Relaxed structures: I4/mmm Bi2O2Se(101) on R-3m TlBiS2(01-12)

4 cells of Bi2O2Se(101) on 3 of TlBiS2(01-12), with [010] along [01-1-1]; the film is strained by −0.6% and −4.1% in the plane and +2.2% along its normal. The learned potential PET-MAD placed the film on the substrate, for up to three pairs of terminations. DFT then relaxed up to 6 Å on each side of the interface, with the rest of the substrate held and the rest of the film rigid, and the same atoms of each slab alone.

The interface (69 Bi, 48 O, 42 S, 24 Se and 21 Tl atoms), relaxed in r2SCAN+rVV10:
204
Lattice="0 7.7228 0 -12.3015 0 0 0 0 60.48" pbc="T T F"
S -8.205 6.053 6.847
S -4.104 6.053 6.847
S -0.004 6.053 6.847
Tl -8.205 0.903 8.057
Tl -4.105 0.903 8.057
Tl -0.004 0.903 8.057
Bi -10.257 5.088 8.299
Bi -6.157 5.088 8.299
Bi -2.056 5.088 8.299
S -10.255 7.155 9.925
S -6.154 7.155 9.925
S -2.054 7.155 9.925
S -8.201 3.895 10.098
S -4.101 3.895 10.098
S 0 3.895 10.098
Tl -10.248 2.239 11.66
Tl -6.148 2.239 11.66
Tl -2.047 2.239 11.66
Bi -8.201 6.008 11.71
Bi -4.101 6.008 11.71
Bi 0 6.008 11.71
S -10.251 5.01 13.325
S -6.151 5.01 13.325
S -2.05 5.01 13.325
S -8.201 0.638 13.489
S -4.101 0.638 13.489
S 0 0.638 13.489
Tl -8.201 3.368 15.097
Tl -4.101 3.368 15.097
Tl 0 3.368 15.097
Bi -10.251 7.23 15.097
Bi -6.151 7.23 15.097
Bi -2.05 7.23 15.097
S -8.201 6.099 16.705
S -4.101 6.099 16.705
S 0 6.099 16.705
S -10.251 1.727 16.87
S -6.151 1.727 16.87
S -2.05 1.727 16.87
Bi -8.201 0.596 18.477
Bi -4.101 0.596 18.477
Bi 0 0.596 18.477
Tl -10.251 4.457 18.477
Tl -6.151 4.457 18.477
Tl -2.05 4.457 18.477
S -10.251 7.187 20.085
S -6.151 7.187 20.085
S -2.05 7.187 20.085
S -8.201 2.815 20.25
S -4.101 2.815 20.25
S 0 2.815 20.25
Bi -10.251 1.684 21.858
Bi -6.151 1.684 21.858
Bi -2.05 1.684 21.858
Tl -8.201 5.546 21.858
Tl -4.101 5.546 21.858
Tl 0 5.546 21.858
S -8.201 0.553 23.465
S -4.101 0.553 23.465
S 0 0.553 23.465
S -10.251 3.904 23.63
S -6.151 3.904 23.63
S -2.05 3.904 23.63
Bi -8.176 2.798 25.217
Bi -4.131 2.815 25.235
Bi -0.006 2.834 25.206
Tl -10.238 6.61 25.274
Tl -2.081 6.623 25.284
Tl -6.153 6.641 25.354
S -6.162 1.683 26.851
S -8.258 4.972 26.927
S -4.078 4.978 26.901
S -0.009 4.978 26.926
S -10.255 1.691 26.955
S -2.034 1.702 26.982
Tl -12.251 0.12 28.545
Bi -6.228 3.674 28.494
Bi -2.071 3.817 28.494
Bi -10.155 3.709 28.594
S -4.176 2.678 29.959
S -0.04 2.666 30.011
S -8.146 2.683 30.069
Tl -8.827 7.544 30.776
Tl -2.785 0.411 30.865
Bi -5.677 2.695 32.38
Bi -11.945 4.48 32.433
Bi -11.942 0.779 32.506
Bi -5.805 6.457 32.541
O -10.568 6.644 32.567
O -4.47 0.744 32.657
O -10.68 2.659 32.723
O -4.53 4.631 32.717
Se -1.567 2.707 33.504
Se -7.691 0.731 33.55
Se -7.693 4.67 33.608
Se -1.533 6.543 33.622
O -11.12 0.767 34.546
O -4.948 2.669 34.525
O -11.108 4.625 34.497
O -4.98 6.568 34.528
Bi -9.881 6.539 34.62
Bi -3.795 0.75 34.781
Bi -9.945 2.689 34.772
Bi -3.775 4.602 34.756
Bi -0.509 0.73 36.188
Bi -6.661 2.701 36.184
Bi -0.502 4.66 36.179
Bi -6.714 6.536 36.214
O -11.568 2.697 36.449
O -5.434 0.755 36.456
O -5.434 4.62 36.459
O -11.585 6.55 36.486
Se -8.761 0.758 37.412
Se -2.626 2.688 37.413
Se -8.753 4.615 37.428
Se -2.629 6.549 37.413
O -12.123 0.755 38.319
O -5.972 2.686 38.319
O -12.123 4.617 38.319
O -5.972 6.548 38.319
Bi -4.774 0.768 38.669
Bi -10.924 2.699 38.669
Bi -4.774 4.63 38.669
Bi -10.924 6.56 38.669
Bi -1.562 0.751 39.886
Bi -7.712 2.682 39.886
Bi -1.562 4.613 39.886
Bi -7.712 6.543 39.886
O -6.512 0.755 40.235
O -0.361 2.686 40.235
O -6.512 4.617 40.235
O -0.361 6.548 40.235
Se -9.879 0.754 41.17
Se -3.728 2.684 41.17
Se -9.879 4.615 41.17
Se -3.728 6.546 41.17
O -0.95 0.755 42.102
O -7.101 2.686 42.102
O -0.95 4.617 42.102
O -7.101 6.548 42.102
Bi -5.902 0.768 42.452
Bi -12.053 2.699 42.452
Bi -5.902 4.63 42.452
Bi -12.053 6.56 42.452
Bi -2.69 0.751 43.669
Bi -8.841 2.682 43.669
Bi -2.69 4.613 43.669
Bi -8.841 6.543 43.669
O -7.64 0.755 44.018
O -1.489 2.686 44.018
O -7.64 4.617 44.018
O -1.489 6.548 44.018
Se -11.007 0.754 44.953
Se -4.856 2.684 44.953
Se -11.007 4.615 44.953
Se -4.856 6.546 44.953
O -2.078 0.755 45.885
O -8.229 2.686 45.885
O -2.078 4.617 45.885
O -8.229 6.548 45.885
Bi -7.03 0.768 46.235
Bi -0.879 2.699 46.235
Bi -7.03 4.63 46.235
Bi -0.879 6.56 46.235
Bi -3.818 0.751 47.452
Bi -9.969 2.682 47.452
Bi -3.818 4.613 47.452
Bi -9.969 6.543 47.452
O -8.768 0.755 47.802
O -2.618 2.686 47.802
O -8.768 4.617 47.802
O -2.618 6.548 47.802
Se -12.136 0.754 48.736
Se -5.985 2.684 48.736
Se -12.136 4.615 48.736
Se -5.985 6.546 48.736
O -3.171 0.755 49.658
O -9.322 2.686 49.658
O -3.171 4.616 49.658
O -9.322 6.547 49.658
Bi -8.055 0.755 49.928
Bi -1.904 2.686 49.928
Bi -8.055 4.617 49.928
Bi -1.904 6.548 49.928
Bi -4.816 0.757 51.411
Bi -10.967 2.688 51.411
Bi -4.816 4.618 51.411
Bi -10.967 6.549 51.411
O -9.752 0.755 51.613
O -3.601 2.686 51.613
O -9.752 4.617 51.613
O -3.601 6.548 51.613
Se -0.867 0.752 52.511
Se -7.017 2.683 52.511
Se -0.867 4.614 52.511
Se -7.017 6.544 52.511
O -4.009 0.757 53.435
O -10.16 2.687 53.435
O -4.009 4.618 53.435
O -10.16 6.549 53.435
Bi -8.928 0.762 53.609
Bi -2.777 2.693 53.609
Bi -8.928 4.623 53.609
Bi -2.777 6.554 53.609

The strained slab of I4/mmm Bi2O2Se(101) alone (48 Bi, 48 O and 24 Se atoms), relaxed in r2SCAN+rVV10:
120
Lattice="0 7.7228 0 -12.3015 0 0 0 0 34.56" pbc="T T F"
Bi -11.956 0.825 6.725
Bi -5.805 2.756 6.724
Bi -11.956 4.686 6.725
Bi -5.805 6.617 6.725
O -4.566 0.824 6.899
O -10.716 2.755 6.899
O -4.566 4.685 6.899
O -10.716 6.616 6.899
Se -7.697 0.823 7.792
Se -1.546 2.753 7.792
Se -7.697 4.684 7.792
Se -1.546 6.615 7.792
O -11.13 0.824 8.72
O -4.98 2.755 8.72
O -11.13 4.686 8.72
O -4.98 6.616 8.72
Bi -3.783 0.825 8.915
Bi -9.934 2.756 8.915
Bi -3.783 4.686 8.915
Bi -9.934 6.617 8.915
Bi -0.526 0.828 10.424
Bi -6.677 2.759 10.424
Bi -0.526 4.69 10.424
Bi -6.677 6.62 10.424
O -5.416 0.824 10.671
O -11.567 2.755 10.671
O -5.416 4.685 10.671
O -11.567 6.616 10.671
Se -8.751 0.822 11.633
Se -2.601 2.752 11.633
Se -8.752 4.683 11.633
Se -2.601 6.613 11.633
O -12.104 0.822 12.533
O -5.953 2.752 12.533
O -12.104 4.683 12.533
O -5.953 6.614 12.533
Bi -4.755 0.835 12.883
Bi -10.905 2.765 12.883
Bi -4.755 4.696 12.883
Bi -10.905 6.627 12.883
Bi -1.542 0.818 14.099
Bi -7.693 2.748 14.099
Bi -1.542 4.679 14.099
Bi -7.693 6.61 14.099
O -6.493 0.822 14.449
O -0.342 2.752 14.449
O -6.493 4.683 14.449
O -0.342 6.614 14.449
Se -9.86 0.82 15.383
Se -3.709 2.751 15.383
Se -9.86 4.681 15.383
Se -3.709 6.612 15.383
O -0.931 0.822 16.316
O -7.082 2.752 16.316
O -0.931 4.683 16.316
O -7.082 6.614 16.316
Bi -5.883 0.835 16.666
Bi -12.034 2.765 16.666
Bi -5.883 4.696 16.666
Bi -12.034 6.627 16.666
Bi -2.671 0.818 17.882
Bi -8.822 2.748 17.882
Bi -2.671 4.679 17.882
Bi -8.822 6.61 17.882
O -7.621 0.822 18.232
O -1.47 2.752 18.232
O -7.621 4.683 18.232
O -1.47 6.614 18.232
Se -10.988 0.82 19.167
Se -4.838 2.751 19.167
Se -10.988 4.681 19.167
Se -4.838 6.612 19.167
O -2.059 0.822 20.099
O -8.21 2.752 20.099
O -2.059 4.683 20.099
O -8.21 6.614 20.099
Bi -7.011 0.835 20.449
Bi -0.861 2.765 20.449
Bi -7.011 4.696 20.449
Bi -0.861 6.627 20.449
Bi -3.799 0.818 21.666
Bi -9.95 2.748 21.666
Bi -3.799 4.679 21.666
Bi -9.95 6.61 21.666
O -8.749 0.822 22.015
O -2.599 2.752 22.015
O -8.749 4.683 22.015
O -2.599 6.614 22.015
Se -12.117 0.82 22.95
Se -5.966 2.751 22.95
Se -12.117 4.681 22.95
Se -5.966 6.612 22.95
O -3.152 0.821 23.872
O -9.303 2.752 23.872
O -3.152 4.683 23.872
O -9.303 6.613 23.872
Bi -8.036 0.822 24.142
Bi -1.885 2.752 24.142
Bi -8.036 4.683 24.142
Bi -1.885 6.614 24.142
Bi -4.797 0.823 25.625
Bi -10.948 2.754 25.625
Bi -4.797 4.685 25.625
Bi -10.948 6.615 25.625
O -9.733 0.822 25.826
O -3.582 2.752 25.826
O -9.733 4.683 25.826
O -3.582 6.614 25.826
Se -0.848 0.819 26.725
Se -6.998 2.749 26.725
Se -0.848 4.68 26.725
Se -6.998 6.611 26.725
O -3.99 0.823 27.649
O -10.141 2.753 27.649
O -3.99 4.684 27.649
O -10.141 6.615 27.649
Bi -8.909 0.828 27.822
Bi -2.758 2.759 27.822
Bi -8.909 4.69 27.822
Bi -2.758 6.62 27.822
